Relaxed structures from a DFT study of these cases:
- a 2-atom Au cluster on bare β-Si3N4(0001)
- a single Au adatom on bare β-Si3N4(0001)
- a 3-atom Au cluster on bare β-Si3N4(0001)
- a 4-atom Au cluster on bare β-Si3N4(0001)
- a 5-atom Au cluster on bare β-Si3N4(0001)
- a 6-atom Au cluster on bare β-Si3N4(0001)

They can include metastable forms and reference structures, such as a clean host or a free molecule. Learned potentials proposed many of the starting structures, and made any amorphous part.

A slab (Au2H18N60Si45), relaxed in r2SCAN+rVV10 with the first 60 atoms held:
125
Lattice="13.1581 0 0 -6.5791 11.3953 0 0 0 25.8" pbc="T T F"
H 10.907 0.976 2
H 6.859 1.36 2
H 1.971 1.461 2
H 4.328 4.775 2
H 0.28 5.159 2
H 8.55 5.26 2
H -2.251 8.573 2
H 6.859 8.957 2
H 1.971 9.058 2
H 4.547 1.866 2.36
H -0.658 2.726 2.36
H 9.269 3.005 2.36
H -2.032 5.664 2.36
H 5.922 6.525 2.36
H 2.69 6.803 2.36
H 4.547 9.463 2.36
H -0.657 10.323 2.36
H -3.889 10.601 2.36
N 8.772 0 3.197
Si 10.487 0.212 3.197
Si 7.731 1.379 3.197
Si 1.52 2.207 3.197
N -0.204 2.392 3.197
N 4.609 2.426 3.197
N 8.752 2.779 3.197
N 2.193 3.798 3.197
Si 3.908 4.011 3.197
Si 1.152 5.177 3.197
Si 8.099 6.006 3.197
N -1.97 6.225 3.197
N 6.376 6.19 3.197
N 2.173 6.577 3.197
N -4.386 7.597 3.197
Si -2.672 7.809 3.197
Si 7.731 8.975 3.197
Si 1.52 9.804 3.197
N -0.204 9.989 3.197
N 4.609 10.023 3.197
N -4.406 10.375 3.197
N 4.386 0 4.649
N 10.985 1.02 4.649
N 1.97 1.372 4.649
N 6.782 1.406 4.649
Si 5.059 1.591 4.649
Si -1.152 2.42 4.649
Si 9.251 3.586 4.649
N -2.193 3.798 4.649
N 4.406 4.818 4.649
N 0.203 5.205 4.649
N 8.549 5.171 4.649
Si -1.52 5.39 4.649
Si 5.427 6.218 4.649
Si 2.672 7.384 4.649
N 4.386 7.597 4.649
N -2.173 8.617 4.649
N 1.97 8.969 4.649
N 6.782 9.003 4.649
Si 5.059 9.188 4.649
Si -1.152 10.017 4.649
Si -3.908 11.183 4.649
N 8.766 0.003 6.114
Si 10.489 0.193 6.07
Si 7.744 1.411 6.074
Si 1.491 2.192 6.117
N -0.231 2.365 6.106
N 4.663 2.417 6.117
N 8.734 2.825 6.115
N 2.195 3.79 6.12
Si 3.918 3.979 6.073
Si 1.163 5.189 6.075
Si 8.062 6.002 6.077
N -1.925 6.22 6.11
N 6.338 6.154 6.12
N 2.148 6.619 6.112
N -4.381 7.589 6.122
Si -2.651 7.783 6.074
Si 7.76 8.993 6.07
Si 1.494 9.806 6.072
N -0.227 9.941 6.114
N 4.64 10.014 6.113
N -4.41 10.408 6.103
N 10.893 1.049 7.522
N 0.221 5.113 7.543
N -2.254 8.629 7.549
N 6.807 8.908 7.521
N 4.41 0.001 7.579
N 6.83 1.331 7.558
N 1.996 1.411 7.586
Si 5.091 1.586 7.643
Si -1.17 2.434 7.609
Si 9.249 3.618 7.636
N 10.955 3.813 7.575
N 4.31 4.815 7.552
N 8.575 5.232 7.555
Si -1.505 5.388 7.634
Si 5.392 6.181 7.643
Si 2.651 7.396 7.637
N 4.372 7.585 7.6
N 2.067 9.057 7.55
Si 5.088 9.136 7.577
Si -1.163 9.999 7.635
Si -3.882 11.217 7.594
Si 10.515 0.074 8.847
Si 7.979 1.463 8.796
Si 3.824 3.751 8.791
Si 1.376 5.233 8.78
Si 7.889 6.147 8.807
Si -2.751 7.58 8.79
Si 1.36 9.967 8.79
Si 7.857 9.053 8.859
Si 1.363 2.176 9.047
N -0.281 2.302 9.012
N 4.646 2.397 9.046
N 8.791 2.817 9.048
N -1.976 6.201 9.03
N 2.142 6.621 9.03
N -0.22 9.996 9.033
N 4.725 10.026 9.016
N -4.294 10.314 8.969
N 6.309 6.177 9.052
N 2.165 3.784 9.243
N 8.823 0 9.27
N 8.731 7.59 9.278
Au 6.42 11.131 9.738
Au 1.892 0.95 10.924

A slab (Au2H18N60Si45), relaxed in r2SCAN+rVV10 with the first 60 atoms held:
125
Lattice="13.1581 0 0 -6.5791 11.3953 0 0 0 25.8" pbc="T T F"
H 10.907 0.976 2
H 6.859 1.36 2
H 1.971 1.461 2
H 4.328 4.775 2
H 0.28 5.159 2
H 8.55 5.26 2
H -2.251 8.573 2
H 6.859 8.957 2
H 1.971 9.058 2
H 4.547 1.866 2.36
H -0.658 2.726 2.36
H 9.269 3.005 2.36
H -2.032 5.664 2.36
H 5.922 6.525 2.36
H 2.69 6.803 2.36
H 4.547 9.463 2.36
H -0.657 10.323 2.36
H -3.889 10.601 2.36
N 8.772 0 3.197
Si 10.487 0.212 3.197
Si 7.731 1.379 3.197
Si 1.52 2.207 3.197
N -0.204 2.392 3.197
N 4.609 2.426 3.197
N 8.752 2.779 3.197
N 2.193 3.798 3.197
Si 3.908 4.011 3.197
Si 1.152 5.177 3.197
Si 8.099 6.006 3.197
N -1.97 6.225 3.197
N 6.376 6.19 3.197
N 2.173 6.577 3.197
N -4.386 7.597 3.197
Si -2.672 7.809 3.197
Si 7.731 8.975 3.197
Si 1.52 9.804 3.197
N -0.204 9.989 3.197
N 4.609 10.023 3.197
N -4.406 10.375 3.197
N 4.386 0 4.649
N 10.985 1.02 4.649
N 1.97 1.372 4.649
N 6.782 1.406 4.649
Si 5.059 1.591 4.649
Si -1.152 2.42 4.649
Si 9.251 3.586 4.649
N -2.193 3.798 4.649
N 4.406 4.818 4.649
N 0.203 5.205 4.649
N 8.549 5.171 4.649
Si -1.52 5.39 4.649
Si 5.427 6.218 4.649
Si 2.672 7.384 4.649
N 4.386 7.597 4.649
N -2.173 8.617 4.649
N 1.97 8.969 4.649
N 6.782 9.003 4.649
Si 5.059 9.188 4.649
Si -1.152 10.017 4.649
Si -3.908 11.183 4.649
N 8.768 0.002 6.123
Si 10.491 0.189 6.063
Si 7.744 1.412 6.073
Si 1.491 2.203 6.075
N -0.235 2.354 6.115
N 4.655 2.421 6.112
N 8.743 2.821 6.116
N 2.189 3.798 6.115
Si 3.919 3.983 6.071
Si 1.163 5.201 6.074
Si 8.065 6.006 6.076
N -1.928 6.215 6.11
N 6.339 6.153 6.116
N 2.152 6.623 6.115
N 8.766 7.592 6.114
Si -2.665 7.784 6.07
Si 7.747 9.008 6.107
Si 1.484 9.804 6.071
N -0.232 9.954 6.114
N 4.632 10.014 6.112
N -4.416 10.418 6.108
N 10.907 1.02 7.541
N 6.812 1.335 7.545
N 2.029 1.436 7.541
N 4.307 4.826 7.547
N 0.233 5.121 7.549
N -2.26 8.631 7.532
N 4.389 0.003 7.576
Si 5.073 1.577 7.632
Si -1.167 2.415 7.636
Si 9.249 3.621 7.639
N -2.192 3.8 7.596
N 8.581 5.232 7.554
Si -1.505 5.39 7.64
Si 5.404 6.192 7.639
Si 2.661 7.405 7.636
N 4.379 7.591 7.595
N 2.027 9.044 7.552
N 6.814 8.963 7.568
Si 5.101 9.147 7.577
Si -1.19 10.001 7.63
Si -3.908 11.184 7.64
Si 10.406 0.017 8.787
Si 7.934 1.475 8.798
Si 1.334 2.333 8.796
Si 3.867 3.763 8.793
Si 1.376 5.255 8.793
Si 7.902 6.184 8.794
Si -2.754 7.585 8.774
Si 1.306 9.947 8.79
N -0.25 2.349 9.043
N 4.653 2.393 9.041
N 8.792 2.8 9.042
N -1.947 6.221 9.026
N 6.317 6.159 9.043
N 2.176 6.62 9.042
Si 7.797 9.123 9.038
N -0.268 9.983 9.042
N 4.599 9.997 9.015
N -4.384 10.419 9.029
N 8.751 7.608 9.233
N 2.187 3.786 9.26
N 2.172 11.392 9.268
Au 5.938 9.359 10.486
Au 7.746 8.707 12.056

A slab (Au2H18N60Si45), relaxed in PBEsol with the first 60 atoms held:
125
Lattice="13.1581 0 0 -6.5791 11.3953 0 0 0 25.8" pbc="T T F"
H 10.907 0.976 2
H 6.859 1.36 2
H 1.971 1.461 2
H 4.328 4.775 2
H 0.28 5.159 2
H 8.55 5.26 2
H -2.251 8.573 2
H 6.859 8.957 2
H 1.971 9.058 2
H 4.547 1.866 2.36
H -0.658 2.726 2.36
H 9.269 3.005 2.36
H -2.032 5.664 2.36
H 5.922 6.525 2.36
H 2.69 6.803 2.36
H 4.547 9.463 2.36
H -0.657 10.323 2.36
H -3.889 10.601 2.36
N 8.772 0 3.197
Si 10.487 0.212 3.197
Si 7.731 1.379 3.197
Si 1.52 2.207 3.197
N -0.204 2.392 3.197
N 4.609 2.426 3.197
N 8.752 2.779 3.197
N 2.193 3.798 3.197
Si 3.908 4.011 3.197
Si 1.152 5.177 3.197
Si 8.099 6.006 3.197
N -1.97 6.225 3.197
N 6.376 6.19 3.197
N 2.173 6.577 3.197
N -4.386 7.597 3.197
Si -2.672 7.809 3.197
Si 7.731 8.975 3.197
Si 1.52 9.804 3.197
N -0.204 9.989 3.197
N 4.609 10.023 3.197
N -4.406 10.375 3.197
N 4.386 0 4.649
N 10.985 1.02 4.649
N 1.97 1.372 4.649
N 6.782 1.406 4.649
Si 5.059 1.591 4.649
Si -1.152 2.42 4.649
Si 9.251 3.586 4.649
N -2.193 3.798 4.649
N 4.406 4.818 4.649
N 0.203 5.205 4.649
N 8.549 5.171 4.649
Si -1.52 5.39 4.649
Si 5.427 6.218 4.649
Si 2.672 7.384 4.649
N 4.386 7.597 4.649
N -2.173 8.617 4.649
N 1.97 8.969 4.649
N 6.782 9.003 4.649
Si 5.059 9.188 4.649
Si -1.152 10.017 4.649
Si -3.908 11.183 4.649
Si 10.5 0.191 6.079
Si 7.748 1.389 6.074
Si 1.505 2.219 6.078
N -0.229 2.351 6.12
N 4.644 2.423 6.116
N 8.734 2.82 6.128
N 2.196 3.812 6.126
Si 3.931 4.007 6.126
Si 1.165 5.206 6.081
Si 8.07 6.01 6.075
N -1.926 6.213 6.123
N 6.35 6.162 6.114
N 2.157 6.626 6.122
N -4.386 7.601 6.139
Si -2.653 7.784 6.082
Si 7.741 9.006 6.082
Si 1.492 9.798 6.081
N -0.231 9.947 6.117
N 4.665 10.025 6.12
N -4.423 10.42 6.12
N 2.198 11.386 6.117
N 6.799 1.268 7.509
N 2.063 1.455 7.548
N 8.618 5.239 7.548
N 10.858 1.061 7.557
Si 5.062 1.569 7.608
Si -1.158 2.401 7.648
Si 9.255 3.611 7.635
N 10.966 3.792 7.618
N 4.351 4.827 7.601
N 0.232 5.124 7.557
Si 5.404 6.218 7.628
Si 2.671 7.401 7.65
N 4.386 7.612 7.596
N -2.246 8.635 7.552
N 6.816 8.941 7.562
N 2.026 9.037 7.561
Si 5.078 9.193 7.649
Si -1.161 10.01 7.641
Si -3.915 11.208 7.643
N -2.2 11.385 7.593
Si -1.497 5.381 7.651
Si 1.345 2.378 8.785
Si 1.397 5.24 8.8
Si 7.969 6.209 8.782
Si -2.674 7.59 8.817
Si -5.189 9.082 8.806
Si 1.33 9.959 8.808
Si 3.844 11.378 8.799
Si 7.828 1.438 8.875
N 4.693 2.422 9.048
N 6.38 6.297 9.023
N -0.242 2.335 9.056
N 8.711 2.851 9.085
Si 3.971 3.957 9.091
N -1.942 6.182 9.072
N 2.187 6.62 9.065
N -0.258 9.982 9.071
N 4.634 10.002 9.064
N -4.392 10.451 9.075
N 8.755 0.01 9.298
N 2.194 3.787 9.277
N -4.347 7.633 9.306
Au 6.581 3.174 9.786
Au 4.872 5.067 10.862

A slab (Au2H18N60Si45), relaxed in rev-vdW-DF2 with the first 60 atoms held:
125
Lattice="13.1581 0 0 -6.5791 11.3953 0 0 0 25.8" pbc="T T F"
H 10.907 0.976 2
H 6.859 1.36 2
H 1.971 1.461 2
H 4.328 4.775 2
H 0.28 5.159 2
H 8.55 5.26 2
H -2.251 8.573 2
H 6.859 8.957 2
H 1.971 9.058 2
H 4.547 1.866 2.36
H -0.658 2.726 2.36
H 9.269 3.005 2.36
H -2.032 5.664 2.36
H 5.922 6.525 2.36
H 2.69 6.803 2.36
H 4.547 9.463 2.36
H -0.657 10.323 2.36
H -3.889 10.601 2.36
N 8.772 0 3.197
Si 10.487 0.212 3.197
Si 7.731 1.379 3.197
Si 1.52 2.207 3.197
N -0.204 2.392 3.197
N 4.609 2.426 3.197
N 8.752 2.779 3.197
N 2.193 3.798 3.197
Si 3.908 4.011 3.197
Si 1.152 5.177 3.197
Si 8.099 6.006 3.197
N -1.97 6.225 3.197
N 6.376 6.19 3.197
N 2.173 6.577 3.197
N -4.386 7.597 3.197
Si -2.672 7.809 3.197
Si 7.731 8.975 3.197
Si 1.52 9.804 3.197
N -0.204 9.989 3.197
N 4.609 10.023 3.197
N -4.406 10.375 3.197
N 4.386 0 4.649
N 10.985 1.02 4.649
N 1.97 1.372 4.649
N 6.782 1.406 4.649
Si 5.059 1.591 4.649
Si -1.152 2.42 4.649
Si 9.251 3.586 4.649
N -2.193 3.798 4.649
N 4.406 4.818 4.649
N 0.203 5.205 4.649
N 8.549 5.171 4.649
Si -1.52 5.39 4.649
Si 5.427 6.218 4.649
Si 2.672 7.384 4.649
N 4.386 7.597 4.649
N -2.173 8.617 4.649
N 1.97 8.969 4.649
N 6.782 9.003 4.649
Si 5.059 9.188 4.649
Si -1.152 10.017 4.649
Si -3.908 11.183 4.649
Si 10.5 0.189 6.085
Si 7.745 1.392 6.082
Si 1.503 2.217 6.085
N -0.231 2.35 6.126
N 4.647 2.421 6.124
N 8.734 2.822 6.133
N 2.197 3.811 6.13
Si 3.934 4.005 6.132
Si 1.165 5.206 6.087
Si 8.069 6.007 6.082
N -1.926 6.211 6.128
N 6.347 6.161 6.12
N 2.158 6.627 6.127
N -4.386 7.599 6.141
Si -2.653 7.784 6.088
Si 7.742 9.007 6.088
Si 1.491 9.799 6.086
N -0.233 9.949 6.123
N 4.665 10.021 6.127
N -4.421 10.422 6.126
N 2.197 11.388 6.118
N 6.806 1.284 7.528
N 10.861 1.05 7.57
N 2.054 1.456 7.562
Si 5.066 1.571 7.622
Si 9.255 3.614 7.644
N -2.19 3.792 7.621
N 4.354 4.821 7.616
N 0.235 5.129 7.567
N 8.611 5.239 7.564
Si 5.404 6.215 7.639
N 4.385 7.61 7.604
N -2.243 8.628 7.564
N 6.822 8.946 7.573
N 2.018 9.038 7.571
N -2.199 11.387 7.601
Si -1.163 2.393 7.658
Si -1.494 5.38 7.659
Si 2.668 7.405 7.659
Si 5.083 9.191 7.659
Si -1.163 10.007 7.65
Si -3.917 11.213 7.654
Si 1.34 2.361 8.821
Si 1.376 5.248 8.834
Si 7.973 6.199 8.817
Si -5.203 9.088 8.841
Si 1.333 9.94 8.843
Si 3.86 11.382 8.836
Si 7.832 1.436 8.902
Si -2.662 7.6 8.851
N 6.381 6.305 9.035
N -0.252 2.332 9.074
N 4.681 2.417 9.067
N 8.743 2.833 9.097
Si 3.964 3.955 9.11
N -1.944 6.178 9.085
N 2.182 6.625 9.079
N -0.26 9.986 9.085
N 4.637 9.994 9.081
N -4.387 10.453 9.091
N 8.759 0.001 9.315
N 2.183 3.787 9.284
N -4.344 7.636 9.32
Au 6.584 3.155 9.873
Au 4.79 5.051 10.948

A slab (Au2H18N60Si45), relaxed in PBEsol with the first 60 atoms held:
125
Lattice="13.1581 0 0 -6.5791 11.3953 0 0 0 25.8" pbc="T T F"
H 10.907 0.976 2
H 6.859 1.36 2
H 1.971 1.461 2
H 4.328 4.775 2
H 0.28 5.159 2
H 8.55 5.26 2
H -2.251 8.573 2
H 6.859 8.957 2
H 1.971 9.058 2
H 4.547 1.866 2.36
H -0.658 2.726 2.36
H 9.269 3.005 2.36
H -2.032 5.664 2.36
H 5.922 6.525 2.36
H 2.69 6.803 2.36
H 4.547 9.463 2.36
H -0.657 10.323 2.36
H -3.889 10.601 2.36
N 8.772 0 3.197
Si 10.487 0.212 3.197
Si 7.731 1.379 3.197
Si 1.52 2.207 3.197
N -0.204 2.392 3.197
N 4.609 2.426 3.197
N 8.752 2.779 3.197
N 2.193 3.798 3.197
Si 3.908 4.011 3.197
Si 1.152 5.177 3.197
Si 8.099 6.006 3.197
N -1.97 6.225 3.197
N 6.376 6.19 3.197
N 2.173 6.577 3.197
N -4.386 7.597 3.197
Si -2.672 7.809 3.197
Si 7.731 8.975 3.197
Si 1.52 9.804 3.197
N -0.204 9.989 3.197
N 4.609 10.023 3.197
N -4.406 10.375 3.197
N 4.386 0 4.649
N 10.985 1.02 4.649
N 1.97 1.372 4.649
N 6.782 1.406 4.649
Si 5.059 1.591 4.649
Si -1.152 2.42 4.649
Si 9.251 3.586 4.649
N -2.193 3.798 4.649
N 4.406 4.818 4.649
N 0.203 5.205 4.649
N 8.549 5.171 4.649
Si -1.52 5.39 4.649
Si 5.427 6.218 4.649
Si 2.672 7.384 4.649
N 4.386 7.597 4.649
N -2.173 8.617 4.649
N 1.97 8.969 4.649
N 6.782 9.003 4.649
Si 5.059 9.188 4.649
Si -1.152 10.017 4.649
Si -3.908 11.183 4.649
N 8.768 0.003 6.135
Si 10.492 0.194 6.071
Si 7.74 1.411 6.081
Si 1.495 2.201 6.083
N -0.233 2.353 6.12
N 4.656 2.424 6.117
N 8.741 2.821 6.123
N 2.189 3.799 6.128
Si 3.918 3.988 6.079
Si 1.158 5.199 6.083
Si 8.068 6.003 6.085
N -1.929 6.216 6.116
N 6.339 6.152 6.123
N 2.149 6.623 6.121
N 8.765 7.591 6.126
Si -2.666 7.787 6.077
Si 7.742 9.005 6.116
Si 1.488 9.803 6.079
N -0.231 9.953 6.12
N 4.633 10.016 6.119
N -4.418 10.417 6.114
N 10.907 1.029 7.549
N -2.263 8.641 7.54
N 4.387 0.004 7.585
N 6.804 1.33 7.553
N 2.039 1.433 7.551
Si 5.064 1.583 7.643
Si -1.157 2.42 7.646
N -2.193 3.801 7.606
N 4.303 4.836 7.557
N 0.225 5.115 7.559
N 8.586 5.229 7.565
Si 5.411 6.197 7.65
Si 2.659 7.395 7.647
N 4.377 7.592 7.605
N 2.037 9.043 7.561
N 6.814 8.959 7.584
Si 5.097 9.152 7.59
Si -1.181 10.006 7.639
Si 9.248 3.611 7.65
Si -1.514 5.397 7.651
Si -3.91 11.174 7.652
Si 10.403 0.027 8.803
Si 7.932 1.469 8.81
Si 1.338 2.332 8.809
Si 3.864 3.765 8.805
Si 1.375 5.25 8.804
Si 7.902 6.189 8.806
Si -2.761 7.59 8.783
Si 1.308 9.948 8.802
N 4.601 9.998 9.04
N -0.252 2.355 9.069
N 4.654 2.39 9.069
N 8.804 2.794 9.068
N -1.954 6.219 9.051
N 6.311 6.163 9.071
N 2.177 6.622 9.068
Si 7.788 9.124 9.064
N -0.273 9.986 9.068
N -4.382 10.422 9.058
N 2.187 3.785 9.296
N 8.747 7.613 9.269
N 2.171 11.39 9.305
Au 5.916 9.371 10.497
Au 7.718 8.734 12.076

A slab (Au2H18N60Si45), relaxed in rev-vdW-DF2 with the first 60 atoms held:
125
Lattice="13.1581 0 0 -6.5791 11.3953 0 0 0 25.8" pbc="T T F"
H 10.907 0.976 2
H 6.859 1.36 2
H 1.971 1.461 2
H 4.328 4.775 2
H 0.28 5.159 2
H 8.55 5.26 2
H -2.251 8.573 2
H 6.859 8.957 2
H 1.971 9.058 2
H 4.547 1.866 2.36
H -0.658 2.726 2.36
H 9.269 3.005 2.36
H -2.032 5.664 2.36
H 5.922 6.525 2.36
H 2.69 6.803 2.36
H 4.547 9.463 2.36
H -0.657 10.323 2.36
H -3.889 10.601 2.36
N 8.772 0 3.197
Si 10.487 0.212 3.197
Si 7.731 1.379 3.197
Si 1.52 2.207 3.197
N -0.204 2.392 3.197
N 4.609 2.426 3.197
N 8.752 2.779 3.197
N 2.193 3.798 3.197
Si 3.908 4.011 3.197
Si 1.152 5.177 3.197
Si 8.099 6.006 3.197
N -1.97 6.225 3.197
N 6.376 6.19 3.197
N 2.173 6.577 3.197
N -4.386 7.597 3.197
Si -2.672 7.809 3.197
Si 7.731 8.975 3.197
Si 1.52 9.804 3.197
N -0.204 9.989 3.197
N 4.609 10.023 3.197
N -4.406 10.375 3.197
N 4.386 0 4.649
N 10.985 1.02 4.649
N 1.97 1.372 4.649
N 6.782 1.406 4.649
Si 5.059 1.591 4.649
Si -1.152 2.42 4.649
Si 9.251 3.586 4.649
N -2.193 3.798 4.649
N 4.406 4.818 4.649
N 0.203 5.205 4.649
N 8.549 5.171 4.649
Si -1.52 5.39 4.649
Si 5.427 6.218 4.649
Si 2.672 7.384 4.649
N 4.386 7.597 4.649
N -2.173 8.617 4.649
N 1.97 8.969 4.649
N 6.782 9.003 4.649
Si 5.059 9.188 4.649
Si -1.152 10.017 4.649
Si -3.908 11.183 4.649
N 8.767 0.003 6.139
Si 10.492 0.193 6.078
Si 7.74 1.412 6.088
Si 1.494 2.2 6.089
N -0.235 2.353 6.126
N 4.658 2.421 6.124
N 8.742 2.823 6.129
N 2.189 3.799 6.13
Si 3.92 3.987 6.086
Si 1.159 5.201 6.089
Si 8.067 6.002 6.091
N -1.926 6.215 6.123
N 6.338 6.152 6.129
N 2.151 6.624 6.127
N 8.767 7.591 6.128
Si -2.663 7.787 6.085
Si 7.744 9.006 6.117
Si 1.487 9.801 6.086
N -0.233 9.952 6.126
N 4.634 10.015 6.123
N -4.417 10.419 6.12
N 4.388 0.004 7.594
N 10.91 1.022 7.562
N 6.811 1.334 7.569
N 2.031 1.436 7.564
N -2.192 3.8 7.613
N 4.306 4.829 7.57
N 0.231 5.12 7.573
N 8.581 5.232 7.579
N 4.38 7.592 7.614
N -2.261 8.634 7.556
N 2.033 9.043 7.574
N 6.815 8.96 7.587
Si 5.099 9.154 7.599
Si 5.071 1.582 7.654
Si -1.16 2.414 7.656
Si 9.248 3.615 7.661
Si -1.508 5.396 7.662
Si 5.409 6.192 7.661
Si 2.659 7.399 7.657
Si -1.182 10.003 7.65
Si -3.912 11.181 7.662
Si 10.425 0.035 8.843
Si 7.923 1.47 8.846
Si 1.339 2.318 8.845
Si 3.875 3.774 8.841
Si 1.364 5.256 8.84
Si 7.905 6.175 8.843
Si -2.751 7.598 8.822
Si 1.316 9.932 8.838
N -0.256 2.354 9.085
N 4.652 2.385 9.085
N 8.81 2.793 9.083
N -1.955 6.213 9.068
N 6.309 6.161 9.087
N 2.184 6.623 9.085
Si 7.787 9.125 9.062
N -0.27 9.994 9.082
N 4.619 9.997 9.059
N -4.383 10.425 9.073
N 2.187 3.785 9.31
N 8.745 7.615 9.286
N 2.179 11.387 9.318
Au 5.934 9.337 10.559
Au 7.629 8.659 12.272

A slab (Au3H18N60Si45, net moment 1 μB), relaxed in r2SCAN+rVV10 with the first 60 atoms held:
126
Lattice="13.1581 0 0 -6.5791 11.3953 0 0 0 25.8" pbc="T T F"
H 10.907 0.976 2
H 6.859 1.36 2
H 1.971 1.461 2
H 4.328 4.775 2
H 0.28 5.159 2
H 8.55 5.26 2
H -2.251 8.573 2
H 6.859 8.957 2
H 1.971 9.058 2
H 4.547 1.866 2.36
H -0.658 2.726 2.36
H 9.269 3.005 2.36
H -2.032 5.664 2.36
H 5.922 6.525 2.36
H 2.69 6.803 2.36
H 4.547 9.463 2.36
H -0.657 10.323 2.36
H -3.889 10.601 2.36
N 8.772 0 3.197
Si 10.487 0.212 3.197
Si 7.731 1.379 3.197
Si 1.52 2.207 3.197
N -0.204 2.392 3.197
N 4.609 2.426 3.197
N 8.752 2.779 3.197
N 2.193 3.798 3.197
Si 3.908 4.011 3.197
Si 1.152 5.177 3.197
Si 8.099 6.006 3.197
N -1.97 6.225 3.197
N 6.376 6.19 3.197
N 2.173 6.577 3.197
N -4.386 7.597 3.197
Si -2.672 7.809 3.197
Si 7.731 8.975 3.197
Si 1.52 9.804 3.197
N -0.204 9.989 3.197
N 4.609 10.023 3.197
N -4.406 10.375 3.197
N 4.386 0 4.649
N 10.985 1.02 4.649
N 1.97 1.372 4.649
N 6.782 1.406 4.649
Si 5.059 1.591 4.649
Si -1.152 2.42 4.649
Si 9.251 3.586 4.649
N -2.193 3.798 4.649
N 4.406 4.818 4.649
N 0.203 5.205 4.649
N 8.549 5.171 4.649
Si -1.52 5.39 4.649
Si 5.427 6.218 4.649
Si 2.672 7.384 4.649
N 4.386 7.597 4.649
N -2.173 8.617 4.649
N 1.97 8.969 4.649
N 6.782 9.003 4.649
Si 5.059 9.188 4.649
Si -1.152 10.017 4.649
Si -3.908 11.183 4.649
Si 10.503 0.184 6.072
Si 7.745 1.393 6.072
Si 1.488 2.211 6.072
N -0.234 2.356 6.115
N 4.652 2.425 6.112
N 8.725 2.817 6.11
N 2.181 3.801 6.131
Si 3.912 3.992 6.073
Si 1.148 5.205 6.115
Si 8.069 6.006 6.071
N -1.939 6.215 6.101
N 6.35 6.154 6.107
N 2.173 6.6 6.103
N 8.764 7.599 6.114
Si -2.667 7.783 6.077
Si 7.749 9.008 6.074
Si 1.495 9.801 6.093
N -0.228 9.968 6.118
N 4.658 10.017 6.113
N -4.417 10.425 6.118
N 2.2 11.392 6.117
N 6.808 1.286 7.546
N 2.011 1.446 7.548
N 4.319 4.848 7.537
N 8.588 5.232 7.54
N -2.264 8.64 7.524
N 2.004 9.001 7.538
N 4.387 0.013 7.605
N 10.912 1.012 7.553
Si 5.082 1.596 7.636
Si -1.176 2.396 7.633
Si 9.236 3.605 7.631
N 10.954 3.773 7.559
N 0.22 5.208 7.598
Si -1.529 5.354 7.596
Si 5.429 6.201 7.631
Si 2.723 7.408 7.558
N 4.423 7.605 7.569
N 6.826 8.958 7.552
Si 5.098 9.186 7.63
Si -1.19 10.014 7.6
Si -3.912 11.223 7.641
Si 7.965 1.433 8.775
Si 1.338 2.387 8.79
Si 3.843 3.788 8.773
Si 7.944 6.191 8.786
Si -5.201 9.091 8.806
Si 3.85 11.359 8.793
Si -2.671 7.673 8.888
N -0.248 2.403 9.039
N 4.65 2.427 9.027
N 8.757 2.8 9.027
N -2.167 6.117 8.964
N 6.358 6.193 9.031
N 2.281 6.561 8.978
Si 1.464 9.763 9.005
N -0.23 9.882 9.037
N 4.63 9.979 9.046
Si 1.183 5.283 9.053
N -4.393 10.449 9.055
N 2.189 3.815 9.249
N 2.18 11.372 9.248
N -4.389 7.641 9.279
Au -0.602 8.056 10.028
Au 2.162 8.094 10.478
Au -0.149 5.563 10.912
